Relaxed structures from a DFT study of an interstitial O2 molecule in amorphous In-Ga-Zn oxide (In:Ga:Zn = 1:4:1)

They can include metastable forms and reference structures, such as a clean host or a free molecule. Learned potentials proposed many of the starting structures, and made any amorphous part.

A periodic cell (Ga48In12O104Zn12, net moment 2 μB), relaxed in r2SCAN:
176
Lattice="12.8 0 0 0 12.8 0 0 0 12.8" pbc="T T T"
O 8.533 12.776 0.023
Zn 11.897 5.293 0.116
O 5.454 0.057 0.227
O 7.51 4.584 0.195
O 2.682 5.869 0.327
O 11.1 10.616 0.335
O 5.006 3.931 0.417
O 8.485 9.841 0.384
Ga 2.027 10.564 0.41
Ga 5.391 1.954 0.515
O 9.667 2.895 0.557
In 7.026 11.392 0.597
O 11.77 0.986 0.735
O 12.69 3.502 0.665
Zn 1.688 7.536 0.798
Ga 12.188 11.968 0.815
Ga 2.694 0.772 1.162
O 10.31 5.502 1.168
Zn 8.695 1.358 1.262
Zn 1.379 4.609 1.328
Ga 4.401 8.742 1.277
O 7.909 6.882 1.476
O 10.87 8.289 1.451
O 2.626 9.126 1.573
O 6.831 2.174 1.688
O 5.766 9.944 1.732
Ga 9.841 9.944 1.671
O 2.75 11.829 1.701
In 4.204 5.344 1.763
O 0.38 6.398 1.759
O 4.124 1.662 1.936
Ga 7.009 4.074 1.929
O 5.035 7.202 1.999
Ga 12.491 2.016 2.114
Ga 10.022 3.941 2.06
Ga 9.622 7.061 2.079
O 1.51 1.776 2.165
Zn 6.819 8.022 2.531
O 0.128 11.335 2.462
O 7.123 12.115 2.579
O 9.986 11.436 2.843
O 2.598 4.409 2.885
O 8.826 8.857 2.976
O 9.266 1.35 3.107
O 8.49 4.144 3.06
O 5.66 4.571 3.089
In 5.662 0.922 3.211
O 11.388 3.235 3.158
Ga 12.389 7.041 3.284
Ga 1.817 11.591 3.277
O 12.092 0.734 3.639
Ga 6.089 10.646 3.552
O 10.584 6.559 3.679
Ga 11.566 11.622 3.791
In 2.638 2.397 3.915
O 0.136 8.686 3.886
Ga 8.51 12.499 3.864
O 4.924 11.97 4.086
O 6.121 8.858 4.153
Ga 10.638 1.511 4.347
O 2.662 10.335 4.31
O 3.133 7.36 4.383
O 2.164 0.217 4.516
Zn 8.207 2.838 4.464
Zn 12.408 4.24 4.462
Zn 2.321 5.59 4.482
Ga 1.914 8.7 4.513
O 7.212 1.13 4.619
O 4.637 2.351 4.619
O 0.393 5.992 4.678
Ga 8.834 9.452 4.721
O 7.675 10.951 4.789
Ga 5.222 4.235 4.876
O 1.02 3.054 5.076
O 10.58 9.975 5.104
O 12.675 11.273 5.227
O 9.835 12.749 5.296
Ga 9.944 6.671 5.418
In 4.969 7.743 5.42
O 5.955 5.922 5.591
O 8.512 7.806 5.62
O 9.913 2.512 5.709
O 3.543 4.613 5.703
Ga 12.209 9.28 5.691
O 6.788 3.536 5.798
In 3.733 11.591 5.764
Ga 0.908 12.676 5.87
O 9.171 5.143 6.117
O 1.117 8.727 6.239
In 6.035 1.567 6.337
O 11.375 7.482 6.298
O 5.366 10.41 6.425
O 11.947 4.486 6.479
Ga 7.35 5.171 6.53
Ga 0.35 2.908 6.839
Ga 12.697 6.237 6.767
Ga 7.102 11.143 6.783
Zn 10.375 11.156 6.772
O 4.365 0.446 6.935
Ga 9.179 0.913 6.939
O 0.051 1.085 6.885
O 8.652 10.058 7.018
O 1.965 11.572 6.954
O 7.474 0.117 7.091
O 3.822 8.373 7.081
Ga 10.128 3.762 7.161
O 1.712 6.261 7.227
Ga 2.956 4.85 7.443
Ga 8.052 8.36 7.385
Ga 2.126 8.05 7.634
O 6.325 7.867 7.666
O 11.937 10.031 7.67
O 8.763 2.502 7.929
O 1.768 3.459 7.921
Ga 5.193 9.355 8.027
O 10.301 12.668 7.966
Ga 0.883 10.79 8.215
O 11.629 2.767 8.317
O 5.825 2.2 8.411
O 7.341 5.369 8.361
O 9.181 7.578 8.574
O 6.592 10.547 8.586
Ga 4.432 0.943 8.684
O 10.207 4.942 8.67
O 12.466 7.04 8.664
O 4.006 5.33 8.819
In 11.021 8.483 8.818
Zn 5.674 6.231 8.878
O 1.714 9.316 8.946
In 11.873 0.757 8.97
Ga 7.475 2.254 9.278
O 0.671 12.242 9.318
Ga 8.805 5.915 9.365
O 2.962 1.635 9.559
Ga 11.459 4.056 9.635
O 4.611 8.861 9.71
Ga 1.527 3.127 9.767
O 0.361 4.632 9.926
Ga 6.844 11.737 9.922
O 5.006 12.512 9.924
O 7.742 0.591 10.04
Ga 0.488 6.441 10.202
O 2.217 7.003 10.328
O 11.283 11.128 10.314
O 8.623 11.089 10.513
O 12.28 10.523 10.629
O 0.364 1.898 10.665
O 7.78 3.435 10.673
O 10.397 8.706 10.847
In 2.747 8.989 10.777
O 10.731 0.905 10.864
O 5.651 5.718 10.949
Zn 1.416 0.121 10.972
Ga 9.163 0.002 11.119
Ga 3.684 2.272 11.134
O 2.679 3.777 11.104
In 3.572 5.669 11.128
O 9.004 5.814 11.167
O 7.401 8.228 11.17
Ga 5.734 8.961 11.171
O 10.901 3.719 11.332
O 5.473 2.325 11.406
Ga 8.801 9.485 11.387
O 6.065 10.784 11.506
Ga 6.228 4.099 11.659
O 12.357 6.719 11.746
O 3.136 10.865 11.697
Ga 4.524 12.059 11.657
Ga 9.091 4.056 11.934
Ga 11.726 2.136 12.012
O 2.992 0.853 12.131
O 4.369 8.336 12.24
O 1.114 9.036 12.316
Zn 7.724 6.678 12.385
In 11.814 8.671 12.42
O 0.872 11.936 12.575

A periodic cell (Ga48In12O104Zn12, net moment 2 μB), relaxed in HSE06:
176
Lattice="12.8 0 0 0 12.8 0 0 0 12.8" pbc="T T T"
O 8.517 12.783 0.004
O 5.452 0.033 0.211
O 7.577 4.589 0.174
Zn 11.934 5.344 0.22
O 2.723 5.853 0.339
O 8.501 9.875 0.386
Ga 2.031 10.558 0.397
O 11.124 10.614 0.359
Ga 5.407 1.915 0.522
O 9.688 2.884 0.539
O 5.177 3.97 0.558
In 7.029 11.396 0.601
O 11.808 0.998 0.708
O 12.718 3.542 0.708
Zn 1.71 7.532 0.785
Ga 12.206 11.973 0.822
Ga 2.69 0.778 1.156
Zn 8.687 1.367 1.246
O 10.308 5.511 1.2
Zn 1.422 4.612 1.347
Ga 4.411 8.756 1.268
O 10.863 8.293 1.45
O 7.923 6.921 1.457
O 2.638 9.134 1.556
O 6.828 2.137 1.694
O 5.778 9.945 1.732
Ga 9.85 9.948 1.68
O 2.741 11.837 1.687
In 4.216 5.372 1.804
O 0.39 6.417 1.764
O 4.134 1.649 1.913
Ga 6.919 4.053 1.874
Ga 9.973 3.94 2.045
O 5.026 7.226 2.013
Ga 12.495 2.064 2.08
Ga 9.619 7.073 2.092
O 1.515 1.78 2.172
Zn 6.821 8.043 2.516
O 0.136 11.364 2.474
O 7.114 12.109 2.583
O 2.62 4.414 2.904
O 9.996 11.425 2.865
O 8.427 4.12 3.008
O 8.83 8.864 2.983
O 9.242 1.34 3.093
O 11.352 3.242 3.148
O 5.657 4.603 3.134
In 5.646 0.917 3.221
Ga 12.389 7.038 3.295
Ga 1.829 11.609 3.269
O 12.075 0.766 3.612
Ga 6.091 10.65 3.554
O 10.581 6.582 3.69
Ga 11.575 11.676 3.788
In 2.62 2.4 3.926
O 0.13 8.682 3.896
Ga 8.504 12.498 3.861
O 4.916 11.965 4.082
O 6.112 8.864 4.156
Ga 10.616 1.536 4.309
O 2.65 10.351 4.31
Zn 8.172 2.846 4.434
O 3.113 7.369 4.386
O 2.153 0.22 4.517
Zn 12.386 4.23 4.466
Zn 2.307 5.592 4.498
Ga 1.905 8.718 4.509
O 7.188 1.136 4.613
O 4.611 2.351 4.612
O 0.381 5.978 4.669
Ga 8.83 9.456 4.723
O 7.673 10.951 4.79
Ga 5.203 4.237 4.893
O 1.016 3.061 5.079
O 10.564 9.949 5.145
O 12.635 11.291 5.244
O 9.831 12.767 5.273
Ga 9.943 6.683 5.426
In 4.955 7.735 5.385
O 5.932 5.93 5.627
O 8.514 7.815 5.633
O 9.899 2.521 5.687
O 3.532 4.619 5.723
Ga 12.199 9.271 5.691
O 6.766 3.539 5.802
In 3.738 11.592 5.764
Ga 0.911 12.662 5.875
O 9.164 5.151 6.109
O 1.121 8.76 6.235
In 6.037 1.568 6.335
O 11.388 7.468 6.299
O 5.357 10.415 6.431
O 11.946 4.479 6.485
Ga 7.344 5.172 6.523
Ga 0.356 2.906 6.842
Ga 12.682 6.222 6.794
Ga 7.09 11.15 6.785
Zn 10.371 11.139 6.777
O 4.377 0.443 6.928
Ga 9.182 0.908 6.911
O 0.085 1.085 6.891
O 1.971 11.559 6.948
O 8.628 10.069 7.034
O 7.476 0.123 7.067
Ga 10.12 3.756 7.141
O 3.847 8.349 7.067
O 1.698 6.278 7.226
Ga 8.06 8.368 7.396
Ga 2.94 4.864 7.453
Ga 2.143 8.062 7.601
O 6.349 7.872 7.718
O 11.939 10.009 7.694
O 8.771 2.49 7.914
O 1.754 3.478 7.934
O 10.311 12.673 7.934
Ga 5.202 9.344 8.022
Ga 0.888 10.772 8.208
O 11.64 2.754 8.304
O 5.831 2.188 8.405
O 7.35 5.366 8.352
O 9.205 7.577 8.564
O 6.566 10.573 8.581
Ga 4.436 0.939 8.674
O 10.211 4.92 8.65
O 12.446 7.019 8.69
O 3.985 5.355 8.823
In 11.031 8.476 8.844
In 11.877 0.747 8.934
Zn 5.677 6.214 8.877
O 1.737 9.303 8.933
Ga 7.485 2.244 9.259
Ga 8.823 5.91 9.334
O 0.655 12.228 9.301
O 2.969 1.645 9.537
Ga 11.46 4.039 9.618
O 4.61 8.873 9.71
Ga 1.516 3.129 9.775
O 0.351 4.627 9.94
Ga 6.841 11.736 9.925
O 5.008 12.534 9.936
O 7.739 0.584 10.027
Ga 0.473 6.433 10.229
O 2.197 6.996 10.381
O 11.346 11.116 10.378
O 8.623 11.084 10.505
O 12.309 10.459 10.605
O 0.361 1.887 10.656
O 7.766 3.405 10.672
O 10.73 0.862 10.831
In 2.754 8.979 10.771
O 10.403 8.722 10.862
Zn 1.396 0.105 10.965
O 5.621 5.684 10.954
Ga 3.663 2.246 11.124
O 2.68 3.765 11.109
In 3.559 5.654 11.112
O 9.023 5.79 11.128
Ga 9.151 12.792 11.105
O 7.409 8.236 11.185
Ga 5.741 8.96 11.163
O 10.887 3.658 11.293
Ga 8.802 9.494 11.396
O 5.425 2.374 11.47
O 6.072 10.782 11.501
Ga 4.526 12.035 11.648
Ga 6.256 4.11 11.683
O 3.134 10.854 11.683
O 12.346 6.723 11.767
Ga 9.105 4.033 11.902
Ga 11.691 2.089 11.964
O 2.978 0.845 12.127
O 4.38 8.353 12.237
O 1.115 9.028 12.316
Zn 7.789 6.67 12.375
In 11.816 8.669 12.439
O 0.871 11.915 12.567

A periodic cell (Ga48In12O102Zn12), relaxed in r2SCAN:
174
Lattice="12.8 0 0 0 12.8 0 0 0 12.8" pbc="T T T"
O 8.529 12.771 0.022
O 5.457 0.041 0.22
O 7.573 4.601 0.181
Zn 11.94 5.369 0.201
O 2.7 5.847 0.346
O 11.099 10.659 0.314
O 8.502 9.852 0.357
Ga 2.048 10.561 0.44
Ga 5.402 1.928 0.522
O 9.694 2.885 0.547
O 5.152 3.97 0.537
In 7.03 11.386 0.599
O 11.784 0.999 0.746
O 12.695 3.525 0.687
Zn 1.692 7.527 0.788
Ga 12.19 11.982 0.847
Ga 2.683 0.754 1.177
Zn 8.696 1.363 1.249
O 10.306 5.513 1.178
Zn 1.403 4.583 1.344
Ga 4.416 8.736 1.275
O 10.868 8.313 1.405
O 7.919 6.918 1.457
O 2.636 9.105 1.574
O 6.836 2.147 1.692
O 5.773 9.941 1.735
Ga 9.849 9.961 1.654
In 4.197 5.36 1.817
O 0.381 6.395 1.757
O 2.756 11.82 1.752
O 4.124 1.658 1.918
Ga 6.933 4.064 1.884
O 5.04 7.21 2.026
Ga 12.491 2.042 2.119
Ga 9.986 3.948 2.053
Ga 9.631 7.088 2.066
O 1.51 1.766 2.196
Zn 6.828 8.032 2.53
O 0.108 11.333 2.496
O 7.11 12.108 2.583
O 9.982 11.448 2.833
O 2.588 4.397 2.918
O 8.439 4.139 3.024
O 8.837 8.871 2.967
O 9.248 1.356 3.099
O 5.651 4.583 3.137
In 5.644 0.912 3.217
O 11.361 3.246 3.165
Ga 12.399 7.025 3.298
Ga 1.79 11.594 3.315
O 12.083 0.747 3.643
Ga 6.084 10.648 3.559
O 10.585 6.58 3.673
Ga 11.543 11.64 3.824
O 0.144 8.674 3.887
Ga 8.505 12.501 3.854
In 2.612 2.385 3.965
O 4.917 11.963 4.108
O 6.132 8.859 4.159
Ga 10.623 1.533 4.325
O 2.648 10.334 4.341
Zn 8.171 2.843 4.429
O 3.138 7.348 4.396
Zn 12.392 4.22 4.49
Zn 2.315 5.586 4.513
Ga 1.918 8.689 4.523
O 2.156 0.201 4.574
O 7.201 1.127 4.618
O 4.62 2.335 4.629
O 0.387 5.97 4.683
Ga 8.837 9.457 4.715
O 7.676 10.954 4.791
Ga 5.203 4.225 4.902
O 0.974 3.006 5.116
O 10.586 9.985 5.093
O 12.685 11.272 5.241
O 9.842 12.748 5.277
Ga 9.943 6.673 5.412
In 4.977 7.75 5.427
O 5.921 5.913 5.638
O 8.516 7.812 5.62
O 9.898 2.507 5.709
O 3.516 4.576 5.725
Ga 12.212 9.281 5.686
O 6.778 3.529 5.806
In 3.719 11.577 5.791
Ga 0.916 12.642 5.941
O 9.162 5.146 6.107
O 1.115 8.719 6.243
In 6.03 1.558 6.34
O 11.375 7.479 6.297
O 5.363 10.397 6.423
O 11.934 4.479 6.498
Ga 7.343 5.165 6.533
Ga 12.68 6.227 6.798
Ga 7.099 11.142 6.777
Zn 10.362 11.155 6.773
O 4.36 0.434 6.941
Ga 9.175 0.92 6.924
Ga 0.327 2.879 6.889
O 0.112 1.041 7.005
O 8.651 10.059 7.017
O 7.472 0.117 7.088
O 3.824 8.369 7.092
O 1.957 11.559 7.063
Ga 10.112 3.761 7.154
O 1.704 6.255 7.232
Ga 8.062 8.361 7.391
Ga 2.94 4.84 7.465
Ga 2.126 8.042 7.633
O 11.926 10.026 7.646
O 6.334 7.87 7.672
O 8.753 2.505 7.926
O 1.751 3.459 7.952
Ga 5.199 9.352 8.032
O 10.283 12.669 7.954
O 11.621 2.741 8.323
Ga 0.834 10.747 8.282
O 5.814 2.196 8.416
O 7.345 5.375 8.363
O 9.193 7.597 8.594
O 6.585 10.559 8.581
Ga 4.424 0.936 8.686
O 10.207 4.938 8.657
O 12.447 7.015 8.674
O 3.997 5.334 8.831
In 11.04 8.505 8.8
Zn 5.672 6.227 8.878
In 11.845 0.708 9.008
O 1.688 9.265 8.973
Ga 7.471 2.259 9.277
Ga 8.816 5.921 9.354
O 0.418 12.003 9.537
O 2.939 1.602 9.556
Ga 11.456 4.048 9.623
O 4.627 8.849 9.717
Ga 1.509 3.115 9.794
Ga 6.851 11.748 9.915
O 5.008 12.518 9.932
O 0.351 4.627 9.959
O 7.736 0.605 10.056
Ga 0.469 6.442 10.225
O 2.203 6.987 10.376
O 8.644 11.106 10.466
O 0.36 1.866 10.67
O 7.775 3.441 10.671
O 10.522 8.947 10.782
In 2.765 8.976 10.785
O 10.748 0.847 10.886
Zn 1.351 0.069 11.011
O 5.645 5.714 10.956
Ga 3.658 2.225 11.136
O 2.679 3.751 11.125
In 3.569 5.648 11.126
O 7.456 8.243 11.144
Ga 9.167 12.787 11.12
O 9.046 5.827 11.15
Ga 5.771 8.952 11.167
O 10.885 3.673 11.3
Ga 8.843 9.527 11.358
O 5.434 2.366 11.45
O 6.084 10.78 11.496
Ga 6.253 4.118 11.68
O 3.147 10.848 11.716
Ga 4.529 12.04 11.656
O 12.326 6.761 11.753
Ga 9.113 4.059 11.921
Ga 11.7 2.12 12.014
O 2.973 0.821 12.14
O 4.406 8.331 12.242
O 1.132 9.055 12.309
Zn 7.779 6.693 12.374
In 11.846 8.759 12.394
O 0.894 11.931 12.645

A periodic cell (Ga48In12O104Zn12, charge -1, net moment 1 μB), relaxed in r2SCAN:
176
Lattice="12.8 0 0 0 12.8 0 0 0 12.8" pbc="T T T"
O 8.539 0.017 0.022
O 7.575 4.604 0.163
O 5.495 0.078 0.315
O 0.02 3.899 0.327
Zn 11.95 5.671 0.273
O 11.113 10.763 0.266
O 2.711 5.932 0.363
O 8.499 9.909 0.367
O 11.829 1.241 0.595
Ga 5.393 1.982 0.566
O 9.639 2.959 0.584
O 5.162 4.005 0.593
Ga 1.76 10.699 0.57
In 7.029 11.416 0.63
Zn 1.706 7.621 0.825
Ga 2.66 0.844 1.154
O 10.304 5.605 1.206
Zn 8.725 1.397 1.292
O 10.821 8.382 1.322
Ga 4.324 8.867 1.311
Zn 1.44 4.647 1.353
O 7.886 6.895 1.502
Ga 9.872 10.024 1.623
O 2.883 11.908 1.65
O 6.844 2.169 1.736
O 2.556 9.207 1.657
In 4.216 5.428 1.826
O 0.381 6.47 1.773
O 5.736 10.008 1.759
Ga 6.963 4.096 1.902
O 4.098 1.721 1.961
Ga 10.034 4.008 2.046
O 4.977 7.309 1.996
O 1.473 1.882 2.134
Ga 9.603 7.172 2.088
Ga 12.448 1.818 2.229
O 0.505 11.175 2.357
Zn 6.761 8.031 2.519
O 7.148 12.103 2.637
O 11.527 3.296 2.945
O 2.603 4.447 2.924
O 8.814 8.888 2.922
O 10.119 11.343 2.916
O 8.479 4.135 3.028
O 9.338 1.224 3.13
O 5.682 4.657 3.149
In 5.657 0.943 3.229
Ga 2.081 11.537 3.267
Ga 12.395 6.993 3.353
Ga 11.861 11.52 3.432
Ga 6.068 10.669 3.585
O 12.086 0.652 3.659
O 10.558 6.633 3.686
In 2.627 2.426 3.945
O 0.125 8.656 3.905
Ga 8.454 12.526 3.973
O 4.908 12.002 4.124
O 6.136 8.881 4.158
O 2.791 10.277 4.381
O 2.168 0.178 4.532
Ga 10.607 1.34 4.483
Zn 8.243 2.912 4.502
Zn 12.334 4.133 4.495
Zn 2.313 5.617 4.544
O 3.145 7.366 4.475
O 7.223 1.189 4.645
O 4.635 2.366 4.625
Ga 1.907 8.699 4.555
O 0.363 5.898 4.682
Ga 8.793 9.437 4.662
Ga 5.198 4.276 4.903
O 7.675 10.951 4.853
O 0.95 2.935 5.094
O 12.587 11.197 5.111
O 10.456 9.851 5.278
O 10.08 2.793 5.428
Ga 9.895 6.691 5.427
O 9.707 0.028 5.508
In 4.995 7.863 5.539
O 8.463 7.827 5.619
O 3.484 4.537 5.726
O 5.856 5.956 5.654
Ga 12.155 9.266 5.67
O 6.761 3.579 5.832
In 3.707 11.591 5.846
Ga 0.832 12.564 5.806
O 9.083 5.189 6.145
In 6.005 1.611 6.348
O 11.357 7.423 6.301
O 1.067 8.714 6.251
O 5.302 10.342 6.42
O 11.941 4.435 6.528
Ga 7.258 5.233 6.594
Ga 12.644 6.17 6.808
Zn 10.3 11.089 6.823
O 4.356 0.453 6.936
O 0.036 0.958 6.902
Ga 0.311 2.801 6.872
Ga 6.996 11.077 6.858
O 1.836 11.466 6.933
Ga 10.087 3.741 7.059
O 7.314 0.059 7.153
Ga 9.035 0.719 7.191
O 1.665 6.223 7.238
O 3.736 8.37 7.192
O 8.558 10.099 7.224
Ga 8.033 8.361 7.391
Ga 2.933 4.83 7.471
O 6.271 7.98 7.529
O 11.877 9.996 7.634
Ga 2.035 8.01 7.665
O 8.72 2.454 7.804
O 1.721 3.439 7.937
Ga 5.058 9.389 8.145
O 10.257 12.554 8.128
Ga 0.786 10.679 8.233
O 11.616 2.644 8.289
O 5.793 2.167 8.433
O 7.217 5.488 8.417
O 10.114 4.831 8.628
O 9.155 7.552 8.588
Ga 4.427 0.812 8.715
O 12.356 6.911 8.662
O 6.385 10.635 8.666
O 3.971 5.34 8.841
In 11.011 8.459 8.778
In 11.896 0.65 9.049
Zn 5.545 6.481 8.967
O 1.431 9.133 9.028
O 3.185 11.769 9.141
O 3.627 10.528 9.185
Ga 7.441 2.283 9.268
Ga 8.767 5.871 9.355
O 2.957 1.591 9.549
O 0.437 11.944 9.497
Ga 11.418 3.982 9.556
O 4.797 8.352 9.743
Ga 1.523 3.12 9.774
O 7.878 0.623 9.961
O 0.284 4.602 9.997
Ga 6.796 11.785 9.995
Ga 0.435 6.437 10.212
O 5.177 12.788 10.208
O 2.15 7.029 10.424
O 8.5 11.071 10.516
O 0.37 1.886 10.618
O 7.747 3.502 10.609
O 10.476 9.023 10.732
In 2.733 9.065 10.792
Zn 1.712 12.612 10.826
O 10.95 0.226 11.019
O 5.598 5.759 11.031
Ga 3.723 2.248 11.086
O 10.736 3.333 11.11
O 2.703 3.758 11.091
In 3.529 5.688 11.122
O 9.114 5.781 11.147
Ga 9.162 12.712 11.107
O 7.456 8.193 11.242
Ga 5.752 8.871 11.24
Ga 8.799 9.496 11.375
O 5.473 2.427 11.501
O 5.986 10.73 11.553
Ga 6.231 4.17 11.694
O 12.252 6.897 11.67
O 3.022 10.954 11.809
Ga 4.502 12.043 11.806
Ga 9.113 3.994 11.885
O 3.055 0.885 12.148
Ga 12.13 2.555 12.076
O 4.29 8.46 12.282
In 11.822 8.868 12.33
Zn 7.847 6.628 12.416
O 1.087 9.149 12.354
O 0.812 12.11 12.502
Ga 11.82 12.341 12.549

A periodic cell (Ga48In12O104Zn12, charge -1, net moment 1 μB), relaxed in HSE06:
176
Lattice="12.8 0 0 0 12.8 0 0 0 12.8" pbc="T T T"
O 8.514 0.026 0.012
O 7.575 4.602 0.16
O 5.483 0.064 0.303
O 0.025 3.91 0.324
Zn 11.947 5.683 0.283
O 11.114 10.768 0.259
O 2.731 5.93 0.363
O 8.501 9.94 0.374
O 11.844 1.25 0.583
Ga 5.388 1.96 0.568
O 9.63 2.96 0.577
O 5.19 4.002 0.626
Ga 1.755 10.695 0.583
In 7.022 11.423 0.638
Zn 1.712 7.622 0.821
Ga 2.655 0.839 1.155
O 10.307 5.609 1.22
Zn 8.709 1.402 1.29
Zn 1.447 4.667 1.347
O 10.814 8.39 1.308
Ga 4.334 8.87 1.297
O 7.9 6.911 1.501
O 2.57 9.208 1.639
Ga 9.877 10.028 1.623
O 6.828 2.153 1.74
O 2.871 11.908 1.653
In 4.225 5.427 1.826
O 0.385 6.482 1.777
O 5.739 10.007 1.76
Ga 6.939 4.08 1.893
O 4.099 1.705 1.954
Ga 10.023 4.008 2.036
O 4.979 7.306 1.966
O 1.472 1.873 2.143
Ga 9.61 7.181 2.092
Ga 12.445 1.82 2.225
O 0.513 11.163 2.376
Zn 6.758 8.03 2.519
O 7.126 12.109 2.642
O 11.518 3.293 2.934
O 2.615 4.447 2.918
O 8.823 8.89 2.924
O 10.138 11.324 2.922
O 8.464 4.115 3.008
O 9.315 1.207 3.129
In 5.636 0.942 3.239
O 5.678 4.663 3.157
Ga 2.084 11.543 3.276
Ga 12.406 6.989 3.364
Ga 11.869 11.522 3.44
O 12.066 0.657 3.646
Ga 6.059 10.666 3.587
O 10.567 6.645 3.685
In 2.616 2.431 3.944
O 0.139 8.645 3.924
Ga 8.418 12.538 3.987
O 4.903 12.001 4.129
O 6.107 8.881 4.155
O 2.789 10.288 4.392
O 2.162 0.18 4.535
Ga 10.586 1.333 4.468
Zn 8.235 2.918 4.502
Zn 12.335 4.12 4.495
Zn 2.317 5.621 4.537
O 3.146 7.374 4.487
O 7.198 1.197 4.644
O 4.614 2.37 4.62
Ga 1.917 8.709 4.571
O 0.366 5.88 4.671
Ga 8.816 9.453 4.654
O 7.673 10.946 4.842
Ga 5.191 4.277 4.904
O 0.953 2.93 5.097
O 12.58 11.208 5.123
O 10.47 9.845 5.291
O 10.079 2.791 5.421
Ga 9.903 6.695 5.422
O 9.688 0.037 5.503
In 5.002 7.85 5.54
O 8.484 7.84 5.61
O 3.486 4.552 5.734
O 5.861 5.953 5.652
Ga 12.163 9.258 5.676
O 6.749 3.578 5.837
Ga 0.839 12.56 5.816
In 3.711 11.601 5.853
O 9.082 5.194 6.141
In 6.002 1.613 6.349
O 11.373 7.411 6.288
O 1.077 8.733 6.262
O 5.299 10.369 6.437
O 11.945 4.431 6.535
Ga 7.258 5.231 6.59
Ga 12.637 6.164 6.83
Zn 10.312 11.085 6.83
O 4.362 0.462 6.941
O 0.061 0.958 6.915
Ga 0.316 2.796 6.873
Ga 6.996 11.081 6.863
O 1.842 11.462 6.932
O 7.317 0.063 7.14
Ga 10.09 3.739 7.051
Ga 9.038 0.716 7.191
O 1.654 6.235 7.248
O 3.752 8.362 7.186
O 8.559 10.109 7.208
Ga 8.047 8.371 7.374
Ga 2.921 4.839 7.47
O 6.289 7.992 7.494
Ga 2.051 8.018 7.658
O 11.883 9.984 7.655
O 8.727 2.449 7.802
O 1.716 3.448 7.938
Ga 5.08 9.376 8.139
O 10.277 12.566 8.113
Ga 0.795 10.675 8.232
O 11.616 2.635 8.286
O 5.809 2.167 8.427
O 7.225 5.507 8.409
O 10.114 4.821 8.621
O 9.168 7.564 8.575
Ga 4.439 0.832 8.717
O 12.346 6.926 8.675
O 6.406 10.622 8.667
O 3.951 5.349 8.839
In 11.012 8.471 8.805
Zn 5.543 6.466 8.981
O 1.461 9.137 9.027
In 11.903 0.649 9.051
O 3.208 11.714 9.124
O 3.664 10.507 9.205
Ga 7.451 2.272 9.263
Ga 8.781 5.882 9.336
O 2.967 1.597 9.542
O 0.445 11.949 9.488
Ga 11.414 3.967 9.551
O 4.834 8.33 9.732
Ga 1.51 3.128 9.769
O 7.886 0.611 9.948
O 0.271 4.612 9.984
Ga 6.801 11.778 9.991
Ga 0.425 6.442 10.218
O 5.182 12.78 10.195
O 2.139 7.03 10.453
O 8.501 11.07 10.521
O 0.351 1.908 10.606
O 7.727 3.469 10.624
O 10.473 9.025 10.746
In 2.728 9.061 10.804
Zn 1.718 12.553 10.844
O 10.944 0.217 11.015
O 5.566 5.725 11.036
Ga 3.693 2.242 11.093
O 10.735 3.342 11.112
O 2.687 3.758 11.083
In 3.511 5.677 11.111
O 9.098 5.764 11.127
Ga 9.157 12.709 11.11
Ga 5.762 8.876 11.227
O 7.462 8.202 11.268
Ga 8.798 9.506 11.393
O 5.432 2.434 11.525
O 5.991 10.731 11.547
Ga 6.224 4.159 11.708
O 12.251 6.91 11.675
O 3.01 10.968 11.791
Ga 4.509 12.033 11.787
Ga 9.099 3.983 11.872
Ga 12.133 2.572 12.075
O 3.034 0.886 12.152
O 4.292 8.493 12.264
In 11.822 8.876 12.335
Zn 7.863 6.62 12.421
O 1.082 9.155 12.357
O 0.801 12.095 12.514
Ga 11.816 12.346 12.544
